Relaxed point defects in Cu3Pt2In3Sn2Zr5 (C2)

Each is one defect in a periodic cell, named by the atoms that it adds and removes. Nearby atoms may have rearranged, and its site needn't be the most stable one. Unless it was free, the lattice is the bulk crystal's, which may come from another functional.

One Cu vacancy (Cu11In12Pt8Sn8Zr20), relaxed in r2SCAN+rVV10:
59
Lattice="-6.9913 -6.2605 6.9982 6.9913 -6.2605 -6.9982 7.0138 6.2605 6.9977" pbc="T T T"
Zr 7.679 -4.804 -5.004
In 6.349 -4.685 -2.142
Pt 4.192 -6.282 -1.393
Zr 2.079 -7.837 -0.71
Sn 2.029 -4.693 -0.735
Sn 9.045 -1.584 -0.725
Zr 1.998 -1.507 -0.672
Cu 0 -6.26 0
Cu 7.003 -3.135 0
Sn 4.967 -7.841 0.733
Zr 4.926 -4.71 0.696
Sn 4.96 -1.584 0.725
Zr 12.007 -1.507 0.671
Pt 2.809 -9.417 1.388
Pt 2.813 -3.157 1.379
Pt 9.813 -0.03 1.383
In 0.666 -7.835 2.111
Zr 0.728 -4.731 2.13
In 7.656 -4.685 2.141
In 0.67 -1.563 2.117
Zr 7.726 -1.593 2.126
In 7.672 1.577 2.112
Cu -1.383 -9.427 2.787
Cu 5.619 -6.295 2.796
Cu -1.379 -3.162 2.785
Cu 5.617 -0.038 2.788
In -3.508 -7.932 3.518
Zr 3.503 -7.869 3.497
In 3.532 -4.799 3.503
Zr -3.493 -4.732 3.502
In 10.522 -1.671 3.48
Zr 3.511 -1.608 3.5
In 3.482 1.462 3.494
Zr 10.507 1.528 3.496
Cu 1.397 -6.299 4.209
Cu 8.397 -3.166 4.21
Cu 1.395 -0.034 4.202
Cu 8.393 3.098 4.213
Zr -0.712 -7.854 4.872
In -0.658 -4.683 4.886
Zr -0.708 -1.591 4.873
In 6.348 -1.575 4.886
Zr 6.286 1.53 4.868
Zr 6.326 -4.804 5.003
Pt -2.799 -6.29 5.615
Pt 4.204 -3.157 5.609
Pt 4.201 3.103 5.619
Sn -4.964 -4.712 6.266
Zr 2.089 -4.711 6.29
Sn 2.047 -1.581 6.265
Zr 2.088 1.55 6.302
Cu 0.011 -3.13 6.998
Zr -2.067 -4.711 7.706
Sn 4.986 -4.712 7.729
Zr 4.934 -1.576 7.708
Sn 4.984 1.568 7.733
Pt 2.822 -0.021 8.391
Zr 0.73 -1.591 9.123
In -0.647 -1.563 11.878
